Relaxed structures: F-43m BeS(110) on Fd-3m MgAl2O4(110)

3 cells of BeS(110) on 1 of MgAl2O4(110), with [1-1-2] along [1-10]; the film is strained by −4.3% and −4.3% in the plane and +2.6% along its normal. The learned potential PET-MAD placed the film on the substrate, for up to three pairs of terminations. DFT then relaxed up to 6 Å on each side of the interface, with the rest of the substrate held and the rest of the film rigid, and the same atoms of each slab alone.

The strained slab of F-43m BeS(110) alone (33 Be and 33 S atoms), relaxed in r2SCAN+rVV10:
66
Lattice="5.7005 0 0 0 8.0617 0 0 0 32" pbc="T T F"
S 0.483 1.499 7.049
S 4.283 4.186 7.049
S 2.383 6.873 7.049
Be 2.228 0.718 7.552
Be 0.328 3.405 7.552
Be 4.128 6.092 7.552
Be 5.346 0.906 8.878
Be 3.446 3.594 8.878
Be 1.546 6.281 8.878
S 3.403 1.548 8.971
S 1.503 4.236 8.971
S 5.303 6.923 8.971
Be 2.484 0.897 10.73
S 0.545 1.541 10.695
Be 0.584 3.584 10.73
S 4.346 4.229 10.695
Be 4.384 6.271 10.73
S 2.446 6.916 10.695
Be 5.341 0.902 12.468
S 3.405 1.547 12.468
Be 3.441 3.589 12.468
S 1.505 4.234 12.468
Be 1.541 6.277 12.468
S 5.306 6.922 12.468
Be 2.491 0.902 14.234
S 0.555 1.547 14.233
Be 0.591 3.589 14.234
S 4.356 4.234 14.233
Be 4.391 6.277 14.234
S 2.455 6.922 14.233
Be 5.341 0.902 15.999
S 3.405 1.547 15.999
Be 3.441 3.589 15.999
S 1.505 4.234 15.999
Be 1.541 6.277 15.999
S 5.306 6.922 15.999
Be 2.491 0.902 17.765
S 0.555 1.547 17.764
Be 0.591 3.589 17.765
S 4.356 4.234 17.764
Be 4.391 6.277 17.765
S 2.455 6.922 17.764
Be 5.341 0.902 19.53
S 3.405 1.547 19.53
Be 3.441 3.589 19.53
S 1.505 4.234 19.53
Be 1.541 6.277 19.53
S 5.306 6.922 19.53
Be 2.487 0.899 21.264
S 0.547 1.542 21.303
Be 0.587 3.586 21.264
S 4.348 4.229 21.303
Be 4.387 6.274 21.264
S 2.447 6.917 21.303
S 3.41 1.549 23.021
S 1.51 4.236 23.021
S 5.311 6.923 23.021
Be 5.349 0.906 23.11
Be 3.449 3.593 23.11
Be 1.549 6.28 23.11
Be 2.219 0.704 24.416
Be 0.318 3.391 24.416
Be 4.119 6.078 24.416
S 0.485 1.494 24.939
S 4.285 4.181 24.939
S 2.385 6.868 24.939
